Relaxed structures from a DFT study of the midpoint of the slip by 1/2[1-11] on (110) in a random bcc W0.5Mo0.5 alloy

They can include metastable forms and reference structures, such as a clean host or a free molecule. Learned potentials proposed many of the starting structures, and made any amorphous part.

The alloy (36 Mo and 36 W atoms), relaxed in r2SCAN with the slip held at 50% of its length:
72
Lattice="7.2978 -5.1603 0 1.8244 10.3206 0 -1.3683 0 13.5994" pbc="T T T"
Mo 6.846 -3.868 1.279
Mo 3.192 -1.289 1.268
Mo 5.923 -1.298 1.273
Mo 2.282 1.295 1.271
W 5.013 1.295 1.269
Mo 7.752 1.291 1.275
W 1.364 3.874 1.264
W 4.102 3.87 1.276
W 6.853 3.868 1.271
W 3.193 6.446 1.278
Mo 5.925 6.443 1.269
W 2.291 9.034 1.275
W 5.018 -2.582 3.506
Mo 1.37 0.003 3.507
W 4.107 0.003 3.503
Mo 6.843 -0.004 3.499
Mo 0.457 2.583 3.503
Mo 3.188 2.583 3.506
W 5.922 2.575 3.509
Mo 2.281 5.158 3.508
W 5.022 5.161 3.508
Mo 7.757 5.158 3.506
W 1.366 7.738 3.503
W 4.105 7.746 3.507
W 6.845 -3.865 5.733
W 3.193 -1.287 5.736
W 5.931 -1.286 5.735
Mo 2.28 1.289 5.735
Mo 5.016 1.292 5.738
Mo 7.751 1.29 5.735
W 1.371 3.868 5.739
Mo 4.106 3.869 5.735
Mo 6.844 3.87 5.734
Mo 3.189 6.447 5.734
W 5.929 6.452 5.74
W 2.279 9.028 5.742
Mo 5.02 -2.578 7.972
Mo 1.366 0.002 7.973
Mo 4.107 0.001 7.971
W 6.845 0.002 7.974
Mo 0.454 2.579 7.972
W 3.19 2.578 7.964
W 5.929 2.584 7.972
Mo 2.28 5.159 7.971
Mo 5.014 5.158 7.968
W 7.753 5.16 7.971
W 1.368 7.734 7.974
W 4.106 7.741 7.967
W 3.195 -1.287 10.204
Mo 5.93 -1.295 10.202
W -0.457 1.292 10.211
Mo 2.278 1.294 10.2
W 5.013 1.285 10.198
Mo 1.37 3.869 10.199
W 4.104 3.87 10.195
Mo 6.848 3.866 10.199
Mo 0.452 6.449 10.209
W 5.93 6.446 10.197
W 3.189 6.457 10.198
Mo 2.284 9.036 10.201
W 5.012 -2.587 12.439
Mo 1.37 0.009 12.431
Mo 4.102 -0.001 12.434
Mo 6.835 -0.005 12.43
Mo 0.457 2.587 12.434
W 3.207 2.583 12.436
W 5.926 2.578 12.435
W 2.278 5.166 12.439
W 5.01 5.155 12.431
Mo 7.751 5.15 12.439
Mo 1.376 7.741 12.436
W 4.11 7.742 12.432

The alloy (36 Mo and 36 W atoms), relaxed in r2SCAN with the slip held at 50% of its length:
72
Lattice="7.2978 -5.1603 0 1.8244 10.3206 0 0.4561 -1.2901 13.5993" pbc="T T T"
Mo 5.473 -3.866 1.087
W 1.824 -1.286 1.061
Mo 4.563 -1.289 1.067
Mo 7.3 -1.294 1.068
Mo 0.912 1.28 1.082
Mo 3.646 1.295 1.084
W 6.386 1.294 1.094
W 2.735 3.864 1.07
W 5.477 3.872 1.071
W 8.213 3.87 1.067
Mo 1.826 6.448 1.081
W 4.556 6.454 1.09
W 6.84 -3.868 3.521
Mo 3.188 -1.298 3.504
W 5.931 -1.29 3.499
Mo 2.282 1.296 3.518
Mo 5.023 1.294 3.528
W 7.752 1.284 3.522
Mo 1.376 3.866 3.508
Mo 4.112 3.875 3.508
W 6.842 3.871 3.505
W 3.188 6.447 3.523
W 5.924 6.454 3.526
Mo 2.276 9.03 3.503
W 5.017 -2.577 5.744
W 7.754 -2.574 5.744
W 1.376 0.004 5.743
Mo 4.105 -0.001 5.739
Mo 5.93 2.579 5.746
Mo 8.664 2.582 5.747
Mo 2.28 5.157 5.749
Mo 5.014 5.154 5.75
Mo 6.841 -0.002 5.75
W 3.194 2.58 5.751
W 7.756 5.161 5.752
W 4.101 7.741 5.752
Mo 6.846 -3.868 7.977
Mo 3.192 -1.292 7.978
Mo 5.931 -1.288 7.976
Mo 2.279 1.289 7.975
W 5.012 1.288 7.974
W 7.752 1.293 7.979
W 1.373 3.873 7.982
Mo 4.106 3.867 7.979
Mo 6.837 3.869 7.977
W 3.192 6.445 7.984
W 5.932 6.452 7.975
W 2.279 9.03 7.976
W 5.02 -2.578 10.214
Mo 7.756 -2.584 10.213
W 1.37 0 10.214
Mo 4.103 0.005 10.209
W 6.837 -0.004 10.211
Mo 3.192 2.581 10.213
W 5.93 2.579 10.213
Mo 8.67 2.577 10.214
Mo 2.278 5.158 10.217
W 5.013 5.165 10.211
W 7.753 5.159 10.206
Mo 4.108 7.744 10.21
W 6.847 -3.876 12.44
Mo 3.193 -1.282 12.441
Mo 5.928 -1.291 12.445
Mo 2.282 1.289 12.443
W 5.019 1.284 12.448
W 7.757 1.285 12.44
Mo 1.358 3.867 12.448
W 4.1 3.87 12.439
W 6.843 3.876 12.443
Mo 3.196 6.449 12.442
W 5.928 6.455 12.444
Mo 2.282 9.033 12.442

The alloy (36 Mo and 36 W atoms), relaxed in r2SCAN with the slip held at 50% of its length:
72
Lattice="7.2978 -5.1603 0 1.8244 10.3206 0 -0.4561 1.2901 13.599" pbc="T T T"
Mo 4.564 -1.287 1.081
Mo 7.296 -1.287 1.084
Mo 0.914 1.292 1.084
Mo 3.646 1.286 1.087
W 6.387 1.287 1.084
W 2.732 3.868 1.088
W 5.471 3.868 1.09
W 8.21 3.874 1.087
Mo 1.827 6.449 1.078
W 4.56 6.446 1.092
Mo 7.301 6.452 1.086
W 3.654 9.035 1.08
W 6.392 -2.579 3.311
Mo 2.73 -0.003 3.324
W 5.469 0.001 3.331
Mo 1.816 2.582 3.308
Mo 4.555 2.581 3.31
W 7.292 2.577 3.311
Mo 0.913 5.165 3.326
Mo 3.651 5.158 3.33
W 6.394 5.164 3.332
W 2.734 7.736 3.305
W 5.48 7.752 3.313
Mo 1.833 10.309 3.323
W 5.02 -2.577 5.743
W 0.462 2.574 5.746
Mo 3.188 2.588 5.749
Mo 5.925 2.585 5.744
Mo 1.37 7.732 5.747
Mo 4.1 7.744 5.747
W 1.366 -0.004 5.769
W 4.105 0.001 5.758
W 6.84 0 5.759
W 2.282 5.159 5.769
Mo 5.025 5.166 5.765
Mo 7.755 5.158 5.767
W 6.837 -3.87 7.988
W 3.198 -1.29 7.985
Mo 5.936 -1.289 7.99
Mo 2.28 1.291 7.989
Mo 5.016 1.294 7.985
W 7.753 1.295 7.989
Mo 1.366 3.868 7.989
W 4.104 3.866 7.98
W 6.842 3.871 7.991
Mo 3.193 6.449 7.992
Mo 5.923 6.452 7.989
W 2.281 9.023 7.996
W 5.017 -2.581 10.215
Mo 1.37 0.003 10.218
W 4.108 0.002 10.22
Mo 6.844 -0.003 10.22
W 0.458 2.581 10.223
Mo 3.191 2.584 10.218
W 5.924 2.576 10.216
Mo 2.28 5.159 10.216
W 5.019 5.159 10.219
Mo 7.758 5.16 10.219
Mo 1.365 7.737 10.226
W 4.101 7.745 10.22
Mo 2.281 1.296 12.45
Mo 6.848 -3.87 12.456
W 3.189 -1.285 12.455
W 5.933 -1.295 12.45
Mo 5.016 1.288 12.453
Mo 7.749 1.285 12.456
Mo 1.368 3.873 12.456
W 4.104 3.867 12.457
W 6.842 3.867 12.451
W 3.19 6.45 12.452
W 5.931 6.453 12.456
Mo 2.282 9.032 12.455

The alloy (36 Mo and 36 W atoms), relaxed in r2SCAN with the slip held at 50% of its length:
72
Lattice="7.2978 -5.1603 0 1.8244 10.3206 0 1.3683 0 13.5993" pbc="T T T"
Mo 4.564 -1.289 1.098
Mo 7.299 -1.291 1.095
Mo 0.912 1.295 1.094
Mo 3.645 1.287 1.1
W 6.384 1.287 1.095
W 2.736 3.866 1.095
W 5.473 3.866 1.097
W 8.212 3.871 1.097
W 4.558 6.449 1.1
Mo 1.825 6.451 1.091
Mo 7.298 6.454 1.097
W 3.654 9.036 1.092
W 6.39 -2.58 3.327
Mo 2.736 0.002 3.33
W 5.477 0.003 3.33
Mo 8.214 -0.003 3.323
Mo 1.825 2.58 3.328
Mo 4.556 2.58 3.331
W 7.291 2.575 3.326
Mo 3.652 5.158 3.327
W 6.387 5.163 3.326
Mo 9.123 5.157 3.324
W 2.733 7.738 3.32
W 5.47 7.75 3.327
W 4.565 -1.289 5.563
W 7.3 -1.289 5.558
W 0.911 1.29 5.558
Mo 3.649 1.286 5.56
Mo 6.387 1.296 5.56
W 2.742 3.87 5.564
Mo 5.476 3.869 5.562
Mo 8.207 3.872 5.555
Mo 1.824 6.446 5.558
Mo 4.562 6.452 5.559
W 7.295 6.456 5.559
W 3.641 9.028 5.566
W 5.023 -2.578 7.995
Mo 7.761 -2.578 7.996
W 1.371 -0.004 7.996
Mo 4.094 -0.006 8.004
Mo 6.836 -0.001 7.996
Mo 3.192 2.581 7.993
W 5.936 2.577 7.996
W 8.667 2.586 7.995
W 2.275 5.163 7.997
Mo 5.015 5.159 7.998
Mo 7.752 5.165 7.996
W 4.107 7.737 8.003
W 6.842 -3.872 10.226
Mo 3.195 -1.288 10.234
W 5.932 -1.287 10.233
Mo 8.668 -1.293 10.234
W 2.282 1.293 10.233
Mo 5.014 1.296 10.226
W 7.75 1.283 10.224
Mo 4.106 3.87 10.225
W 6.844 3.87 10.229
Mo 9.581 3.867 10.233
Mo 3.188 6.447 10.234
W 5.924 6.455 10.228
W 5.015 -2.576 12.462
W 7.756 -2.583 12.457
Mo 1.372 0 12.464
Mo 4.106 0.007 12.457
Mo 6.84 -0.003 12.46
Mo 3.192 2.58 12.463
W 5.93 2.576 12.462
W 8.667 2.577 12.459
Mo 2.276 5.155 12.461
W 5.015 5.16 12.458
W 7.755 5.162 12.463
Mo 4.106 7.741 12.463

The alloy (36 Mo and 36 W atoms), relaxed in r2SCAN with the slip held at 50% of its length:
72
Lattice="7.2978 -5.1603 0 1.8244 10.3206 0 -1.3683 0 13.5995" pbc="T T T"
Mo 5.472 -3.867 1.104
W 1.83 -1.283 1.1
Mo 4.564 -1.289 1.103
Mo 7.299 -1.293 1.104
Mo 0.912 1.294 1.101
Mo 3.646 1.289 1.108
W 6.386 1.287 1.1
W 2.735 3.868 1.1
W 5.473 3.865 1.106
W 8.212 3.87 1.104
W 4.558 6.45 1.107
Mo 1.824 6.451 1.098
W 3.649 -2.572 3.341
W 6.389 -2.581 3.34
Mo 0.002 -0.003 3.336
Mo 2.735 0.002 3.341
W 5.476 0.002 3.339
Mo 1.823 2.582 3.338
Mo 4.558 2.582 3.339
W 7.291 2.576 3.338
Mo 0.915 5.157 3.335
Mo 3.651 5.157 3.339
W 6.389 5.163 3.337
W 2.734 7.738 3.329
W 5.474 -3.87 5.574
W 1.824 -1.293 5.569
W 4.564 -1.287 5.571
W 7.296 -1.285 5.57
W 0.916 1.295 5.564
Mo 3.649 1.291 5.567
Mo 6.381 1.293 5.573
W 2.74 3.867 5.574
Mo 5.476 3.87 5.57
Mo 8.215 3.869 5.563
Mo 1.82 6.448 5.563
Mo 4.556 6.447 5.563
W 3.649 -2.585 7.8
Mo 6.386 -2.584 7.807
W 0.006 -0.004 7.807
Mo 2.734 -0.004 7.796
Mo 5.478 0.007 7.813
Mo 1.812 2.583 7.795
W 4.547 2.583 7.805
W 7.295 2.581 7.799
W 0.919 5.17 7.798
Mo 3.649 5.16 7.8
Mo 6.398 5.157 7.794
W 2.736 7.737 7.805
W 3.202 -1.289 10.233
Mo 5.933 -1.296 10.248
W -0.462 1.283 10.246
Mo 2.283 1.29 10.231
W 5.014 1.286 10.239
Mo 1.378 3.876 10.236
W 4.105 3.868 10.242
Mo 6.828 3.863 10.232
Mo 0.455 6.449 10.234
W 3.197 6.462 10.237
W 5.923 6.451 10.235
Mo 2.28 9.038 10.246
W 5.02 -2.581 12.468
Mo 1.371 0.007 12.467
Mo 4.103 -0.004 12.472
Mo 6.838 -0.007 12.47
Mo 0.459 2.58 12.471
W 3.191 2.574 12.473
W 5.931 2.576 12.471
W 2.277 5.162 12.47
W 5.019 5.161 12.476
Mo 7.755 5.16 12.475
Mo 1.368 7.744 12.473
W 4.102 7.747 12.475

The alloy (36 Mo and 36 W atoms), relaxed in r2SCAN with the slip held at 50% of its length:
72
Lattice="7.2978 -5.1603 0 1.8244 10.3206 0 0.4561 -1.2901 13.5993" pbc="T T T"
Mo 5.473 -3.869 1.115
W 1.833 -1.285 1.112
Mo 4.566 -1.29 1.115
Mo 7.297 -1.291 1.114
Mo 0.912 1.294 1.113
Mo 3.645 1.291 1.117
W 6.385 1.286 1.107
W 2.736 3.867 1.11
W 5.473 3.865 1.118
W 8.211 3.871 1.117
W 4.558 6.45 1.12
Mo 1.822 6.452 1.109
Mo 7.301 -5.164 3.343
W 3.648 -2.574 3.347
W 6.39 -2.583 3.348
Mo 2.735 0.001 3.346
W 5.475 0.002 3.343
Mo 8.212 -0.003 3.34
Mo 1.825 2.584 3.346
Mo 4.558 2.582 3.346
W 7.292 2.574 3.345
Mo 3.649 5.16 3.345
W 6.388 5.163 3.346
W 2.734 7.739 3.342
W 5.473 -3.869 5.584
W 1.823 -1.293 5.582
W 4.562 -1.289 5.58
W 7.3 -1.285 5.576
W 0.917 1.294 5.577
Mo 3.649 1.291 5.577
Mo 6.383 1.292 5.584
W 2.739 3.868 5.584
Mo 5.475 3.87 5.577
Mo 8.212 3.871 5.577
Mo 1.82 6.449 5.578
Mo 4.556 6.448 5.578
W 7.295 -5.162 7.809
W 3.65 -2.578 7.808
Mo 6.39 -2.578 7.813
Mo 2.737 0.002 7.812
Mo 5.474 0 7.811
W 8.213 0.001 7.814
Mo 1.821 2.581 7.81
W 4.559 2.577 7.805
W 7.297 2.584 7.808
Mo 3.652 5.158 7.81
Mo 6.381 5.159 7.807
W 2.735 7.736 7.812
W 5.468 -3.871 10.043
Mo 1.827 -1.285 10.038
W 4.56 -1.288 10.048
Mo 7.298 -1.296 10.048
W 0.912 1.285 10.048
Mo 3.653 1.302 10.04
W 6.384 1.284 10.04
Mo 2.742 3.871 10.039
W 5.477 3.872 10.046
Mo 8.21 3.862 10.045
Mo 1.823 6.446 10.039
W 4.555 6.459 10.042
W 6.84 -3.886 12.477
Mo 3.196 -1.282 12.482
Mo 5.923 -1.295 12.476
Mo 2.274 1.298 12.484
W 5.017 1.299 12.477
W 7.753 1.285 12.475
Mo 1.368 3.862 12.482
W 4.106 3.878 12.478
W 6.846 3.867 12.48
Mo 3.191 6.456 12.487
W 5.928 6.453 12.474
Mo 2.29 9.026 12.487

The alloy (36 Mo and 36 W atoms), relaxed in r2SCAN with the slip held at 50% of its length:
72
Lattice="7.2977 -5.1603 0 1.8244 10.3206 0 -1.3683 0 13.5989" pbc="T T T"
W 6.857 -3.875 1.274
W 3.19 -1.292 1.266
W 5.932 -1.301 1.27
Mo 2.289 1.286 1.272
Mo 5.017 1.294 1.274
Mo 7.737 1.289 1.271
Mo 1.364 3.871 1.266
Mo 4.112 3.883 1.275
W 6.845 3.877 1.269
W 3.185 6.451 1.281
W 5.928 6.456 1.262
Mo 2.277 9.025 1.287
Mo 5.017 -2.581 3.506
Mo 1.369 -0.004 3.503
W 4.106 0.001 3.498
W 6.847 0 3.51
W 0.459 2.577 3.503
Mo 3.189 2.584 3.503
W 5.925 2.58 3.506
Mo 2.28 5.16 3.51
W 5.018 5.162 3.501
Mo 7.752 5.162 3.509
W 1.366 7.741 3.503
Mo 4.106 7.742 3.509
Mo 6.845 -3.871 5.736
W 3.191 -1.286 5.739
W 5.928 -1.297 5.734
Mo 2.281 1.292 5.732
W 5.013 1.287 5.737
Mo 7.753 1.29 5.737
W 1.37 3.869 5.737
W 4.109 3.874 5.736
Mo 6.845 3.867 5.735
W 5.93 6.449 5.742
Mo 3.191 6.456 5.732
Mo 2.28 9.032 5.736
W 5.015 -2.578 7.974
Mo 1.371 0.003 7.972
Mo 4.107 0.002 7.972
Mo 6.842 -0.003 7.967
Mo 0.454 2.577 7.972
W 3.19 2.58 7.966
W 5.931 2.579 7.972
Mo 2.279 5.158 7.97
W 5.014 5.16 7.975
W 7.756 5.159 7.969
W 1.372 7.739 7.971
Mo 4.104 7.744 7.969
W 3.198 -1.287 10.2
Mo 5.933 -1.285 10.201
W -0.457 1.296 10.204
Mo 2.279 1.29 10.202
Mo 5.012 1.29 10.206
Mo 1.37 3.866 10.203
Mo 4.1 3.864 10.203
W 6.842 3.873 10.202
W 0.455 6.446 10.202
W 3.195 6.448 10.195
Mo 5.931 6.454 10.199
W 2.28 9.032 10.2
W 5.015 -2.58 12.438
Mo 1.366 0.005 12.424
Mo 4.095 -0.003 12.437
W 6.84 -0.01 12.435
Mo 0.458 2.58 12.431
Mo 3.199 2.589 12.438
W 5.931 2.577 12.431
W 2.284 5.165 12.441
W 5.025 5.161 12.43
Mo 7.758 5.16 12.44
Mo 1.363 7.732 12.437
W 4.098 7.744 12.432

The alloy (36 Mo and 36 W atoms), relaxed in r2SCAN with the slip held at 50% of its length:
72
Lattice="7.2977 -5.1603 0 1.8244 10.3206 0 0.4561 -1.2901 13.5992" pbc="T T T"
W 5.476 -3.865 1.077
Mo 1.824 -1.294 1.079
W 4.559 -1.294 1.077
W 7.296 -1.287 1.084
W 0.921 1.294 1.074
Mo 3.646 1.29 1.073
Mo 6.38 1.292 1.076
Mo 2.735 3.87 1.078
Mo 5.477 3.875 1.069
W 8.212 3.876 1.078
Mo 1.823 6.445 1.079
W 4.56 6.44 1.082
Mo 6.845 -3.864 3.512
Mo 3.191 -1.296 3.518
W 5.925 -1.289 3.512
W 2.278 1.286 3.508
Mo 5.01 1.293 3.518
W 7.753 1.291 3.509
W 1.374 3.87 3.516
Mo 4.112 3.868 3.516
W 6.847 3.875 3.508
W 3.193 6.446 3.517
Mo 5.925 6.454 3.519
Mo 2.28 9.026 3.512
W 7.754 -2.587 5.746
Mo 1.372 -0.002 5.747
Mo 4.103 0.004 5.742
W 6.838 -0.003 5.747
W 3.194 2.582 5.747
W 5.934 2.582 5.744
Mo 8.668 2.577 5.745
Mo 2.282 5.159 5.748
Mo 5.015 5.163 5.746
W 7.755 5.16 5.75
W 5.016 -2.579 5.752
Mo 4.104 7.743 5.75
W 6.839 -3.87 7.98
Mo 3.197 -1.287 7.979
Mo 5.932 -1.287 7.977
Mo 2.279 1.286 7.977
W 5.013 1.291 7.975
W 7.755 1.289 7.98
Mo 1.369 3.868 7.974
Mo 4.102 3.867 7.977
W 6.837 3.87 7.983
W 3.197 6.449 7.98
Mo 5.929 6.454 7.978
W 2.283 9.03 7.976
W 5.022 -2.579 10.212
Mo 7.758 -2.575 10.208
W 1.369 0.004 10.214
Mo 4.103 -0.002 10.213
Mo 6.836 0 10.215
Mo 3.194 2.578 10.211
Mo 5.925 2.574 10.214
W 8.665 2.583 10.214
W 2.278 5.16 10.211
W 5.019 5.159 10.208
Mo 7.755 5.163 10.212
W 4.107 7.742 10.213
W 6.847 -3.868 12.439
Mo 3.195 -1.287 12.445
Mo 5.927 -1.289 12.444
Mo 2.286 1.293 12.441
Mo 5.015 1.291 12.446
W 7.751 1.285 12.443
W 1.364 3.865 12.443
W 4.103 3.868 12.437
W 6.845 3.871 12.442
Mo 3.19 6.447 12.445
W 5.924 6.453 12.441
Mo 2.285 9.03 12.444

The alloy (36 Mo and 36 W atoms), relaxed in r2SCAN with the slip held at 50% of its length:
72
Lattice="7.2977 -5.1603 0 1.8244 10.3206 0 -0.4561 1.2901 13.5987" pbc="T T T"
W 4.554 -1.286 1.084
W 7.298 -1.293 1.094
W 0.919 1.286 1.084
Mo 3.652 1.294 1.089
Mo 6.385 1.285 1.082
Mo 2.735 3.872 1.085
Mo 5.473 3.871 1.079
W 8.21 3.872 1.089
Mo 1.822 6.448 1.081
W 4.561 6.449 1.093
W 7.299 6.454 1.084
Mo 3.65 9.031 1.084
Mo 6.387 -2.582 3.315
Mo 2.737 0.009 3.317
W 5.473 0 3.328
W 1.83 2.576 3.317
Mo 4.564 2.58 3.306
W 7.29 2.575 3.314
W 0.92 5.162 3.329
Mo 3.646 5.165 3.322
W 6.381 5.158 3.323
W 2.735 7.744 3.31
Mo 5.474 7.741 3.319
Mo 1.823 10.314 3.319
W 5.92 2.587 5.745
Mo 1.364 7.737 5.749
W 5.022 -2.583 5.752
Mo 1.372 0.003 5.755
W 4.108 -0.013 5.761
W 6.841 -0.003 5.758
Mo 0.466 2.584 5.756
Mo 3.192 2.581 5.752
W 2.284 5.155 5.763
W 5.022 5.173 5.76
Mo 7.753 5.158 5.761
Mo 4.094 7.742 5.752
W 6.845 -3.871 7.983
Mo 3.193 -1.288 7.987
W 5.928 -1.291 7.991
Mo 2.285 1.292 7.99
Mo 5.019 1.294 7.987
Mo 7.754 1.29 7.984
Mo 1.367 3.866 7.993
W 4.102 3.869 7.985
W 6.842 3.869 7.991
Mo 3.187 6.448 7.992
W 5.924 6.453 7.995
W 2.285 9.03 7.985
Mo 5.018 -2.578 10.22
W 1.37 0.001 10.221
W 4.111 0.002 10.219
Mo 6.845 0.005 10.216
W 0.457 2.585 10.221
Mo 3.191 2.578 10.22
Mo 5.925 2.58 10.218
Mo 2.281 5.158 10.217
Mo 5.012 5.155 10.222
W 7.753 5.162 10.219
W 1.367 7.741 10.219
W 4.106 7.739 10.215
Mo 6.846 -3.87 12.454
W 3.189 -1.288 12.452
W 5.935 -1.287 12.452
Mo 2.282 1.294 12.454
Mo 5.015 1.29 12.456
W 7.75 1.285 12.452
Mo 1.373 3.872 12.456
Mo 4.104 3.87 12.456
W 6.837 3.866 12.452
W 3.192 6.449 12.45
W 5.932 6.451 12.454
Mo 2.276 9.027 12.455

The alloy (36 Mo and 36 W atoms), relaxed in r2SCAN with the slip held at 50% of its length:
72
Lattice="7.2977 -5.1603 0 1.8244 10.3206 0 1.3683 0 13.5992" pbc="T T T"
W 4.557 -1.286 1.092
W 7.298 -1.292 1.101
W 0.917 1.286 1.093
Mo 3.65 1.294 1.103
Mo 6.384 1.289 1.095
Mo 2.736 3.869 1.098
Mo 5.475 3.87 1.092
W 8.211 3.87 1.098
Mo 1.822 6.447 1.097
W 4.559 6.45 1.1
W 7.298 6.454 1.091
Mo 3.649 9.031 1.095
Mo 6.387 -2.584 3.328
Mo 2.736 -0.001 3.324
W 5.477 0.003 3.328
W 8.214 0.003 3.334
W 1.82 2.578 3.327
Mo 4.558 2.581 3.329
W 7.294 2.58 3.326
Mo 3.653 5.156 3.329
W 6.383 5.161 3.32
Mo 9.123 5.159 3.327
W 2.738 7.74 3.321
Mo 5.473 7.745 3.327
Mo 3.653 1.294 5.546
W 4.56 -1.285 5.555
W 7.289 -1.304 5.569
Mo 0.914 1.282 5.568
W 6.39 1.291 5.569
W 2.73 3.872 5.558
W 5.477 3.872 5.57
Mo 8.208 3.871 5.553
W 7.289 6.446 5.56
Mo 1.828 6.453 5.555
Mo 4.566 6.457 5.555
Mo 3.656 9.032 5.561
Mo 5.018 -2.577 7.989
W 7.759 -2.581 8.002
W 1.372 -0.003 8.003
Mo 4.103 0.007 7.996
Mo 6.837 0.004 8.005
Mo 3.193 2.58 7.988
W 5.937 2.586 8.004
W 8.673 2.577 7.996
Mo 2.274 5.152 7.992
Mo 5.013 5.157 8.001
W 7.754 5.16 7.99
W 4.098 7.737 7.999
Mo 6.841 -3.867 10.23
W 3.196 -1.29 10.234
W 5.933 -1.287 10.228
Mo 8.672 -1.287 10.228
W 2.282 1.295 10.231
Mo 5.011 1.291 10.233
Mo 7.751 1.288 10.231
Mo 4.105 3.868 10.23
Mo 6.84 3.865 10.235
W 9.574 3.874 10.23
W 3.191 6.448 10.23
W 5.932 6.448 10.223
W 5.013 -2.578 12.46
W 7.758 -2.576 12.456
Mo 1.371 -0.001 12.461
Mo 4.107 0.005 12.46
Mo 6.838 0.003 12.461
Mo 3.197 2.581 12.464
Mo 5.929 2.579 12.462
W 8.664 2.576 12.462
W 2.277 5.155 12.461
W 5.017 5.16 12.459
W 7.755 5.159 12.461
Mo 4.101 7.738 12.46

The alloy (36 Mo and 36 W atoms), relaxed in r2SCAN with the slip held at 50% of its length:
72
Lattice="7.2977 -5.1603 0 1.8244 10.3206 0 -1.3683 0 13.5992" pbc="T T T"
W 5.474 -3.866 1.099
Mo 1.824 -1.29 1.105
W 4.557 -1.288 1.1
W 7.298 -1.29 1.109
W 0.916 1.287 1.102
Mo 3.649 1.292 1.107
Mo 6.385 1.29 1.1
Mo 2.737 3.87 1.102
Mo 5.474 3.869 1.098
W 8.211 3.871 1.105
Mo 1.823 6.447 1.101
W 4.561 6.449 1.109
Mo 3.649 -2.578 3.34
Mo 6.384 -2.58 3.34
Mo 0 0 3.339
Mo 2.737 -0.004 3.337
W 5.474 0.002 3.337
W 1.823 2.577 3.337
Mo 4.559 2.583 3.339
W 7.295 2.579 3.335
W 0.918 5.162 3.342
Mo 3.649 5.157 3.34
W 6.385 5.162 3.331
W 2.738 7.74 3.334
W 5.473 -3.872 5.568
Mo 1.826 -1.289 5.567
W 4.56 -1.286 5.573
W 7.301 -1.298 5.571
Mo 0.919 1.287 5.569
Mo 3.645 1.292 5.565
W 6.382 1.287 5.569
W 2.736 3.871 5.575
W 5.478 3.873 5.565
Mo 8.212 3.868 5.562
Mo 1.82 6.452 5.569
Mo 4.561 6.456 5.566
Mo 3.656 -2.574 7.802
W 6.384 -2.589 7.798
W -0.006 -0.009 7.799
Mo 2.751 -0.008 7.807
Mo 5.487 0.006 7.796
Mo 1.821 2.569 7.813
W 4.552 2.586 7.794
W 7.289 2.585 7.811
Mo 0.912 5.166 7.809
Mo 3.647 5.166 7.788
W 6.381 5.162 7.807
W 2.737 7.74 7.797
W 3.194 -1.285 10.242
Mo 5.931 -1.289 10.23
W -0.455 1.284 10.233
Mo 2.271 1.285 10.245
Mo 5.026 1.3 10.229
Mo 1.361 3.866 10.248
Mo 4.098 3.862 10.235
W 6.836 3.877 10.243
W 3.198 6.447 10.23
W 0.466 6.459 10.244
Mo 5.927 6.451 10.247
W 2.287 9.029 10.234
W 5.022 -2.578 12.465
Mo 1.369 0.007 12.474
Mo 4.105 0.004 12.468
W 6.835 -0.005 12.468
Mo 0.458 2.582 12.474
Mo 3.193 2.577 12.47
W 5.925 2.577 12.471
W 2.28 5.157 12.469
W 5.017 5.159 12.47
Mo 7.76 5.157 12.474
Mo 1.366 7.737 12.478
W 4.1 7.744 12.473

The alloy (36 Mo and 36 W atoms), relaxed in r2SCAN with the slip held at 50% of its length:
72
Lattice="7.2977 -5.1603 0 1.8244 10.3206 0 0.4561 -1.2901 13.5995" pbc="T T T"
W 5.474 -3.864 1.115
Mo 1.825 -1.292 1.116
W 4.553 -1.287 1.111
W 7.301 -1.289 1.118
W 0.918 1.288 1.112
Mo 3.649 1.294 1.116
Mo 6.386 1.288 1.108
Mo 2.739 3.869 1.113
Mo 5.474 3.868 1.109
W 8.213 3.872 1.118
Mo 1.82 6.449 1.112
W 4.558 6.447 1.123
Mo 7.299 -5.161 3.344
Mo 3.649 -2.579 3.349
Mo 6.385 -2.58 3.345
Mo 2.735 -0.003 3.342
W 5.472 0.001 3.342
W 8.215 0.001 3.35
W 1.825 2.577 3.343
Mo 4.56 2.581 3.345
W 7.293 2.58 3.343
Mo 3.65 5.159 3.347
W 6.385 5.162 3.341
W 2.737 7.739 3.342
W 5.475 -3.873 5.582
Mo 1.825 -1.289 5.576
W 4.559 -1.288 5.582
W 7.297 -1.295 5.578
Mo 0.915 1.29 5.581
Mo 3.647 1.292 5.574
W 6.382 1.287 5.581
W 2.738 3.87 5.581
W 5.476 3.874 5.579
Mo 8.213 3.868 5.578
Mo 1.825 6.451 5.58
Mo 4.56 6.454 5.579
W 7.3 -5.162 7.807
Mo 3.649 -2.577 7.805
W 6.382 -2.578 7.819
Mo 2.74 0.003 7.81
Mo 5.474 0.003 7.815
Mo 8.211 -0.004 7.806
Mo 1.821 2.577 7.809
W 4.558 2.579 7.807
W 7.299 2.579 7.809
Mo 3.648 5.157 7.809
W 6.382 5.161 7.815
W 2.741 7.74 7.809
Mo 5.473 -3.869 10.042
W 1.827 -1.286 10.038
W 4.557 -1.292 10.044
Mo 7.3 -1.282 10.045
W 0.91 1.294 10.043
Mo 3.646 1.285 10.043
Mo 6.384 1.294 10.041
Mo 2.742 3.865 10.043
Mo 5.474 3.869 10.045
W 8.213 3.86 10.045
W 1.825 6.45 10.042
W 4.558 6.456 10.042
W 6.844 -3.864 12.48
Mo 3.191 -1.294 12.479
Mo 5.923 -1.298 12.48
Mo 2.284 1.292 12.481
Mo 5.02 1.291 12.481
W 7.754 1.294 12.473
W 1.37 3.866 12.474
W 4.106 3.87 12.481
W 6.844 3.879 12.487
Mo 3.191 6.444 12.484
W 5.92 6.441 12.477
Mo 2.282 9.039 12.481
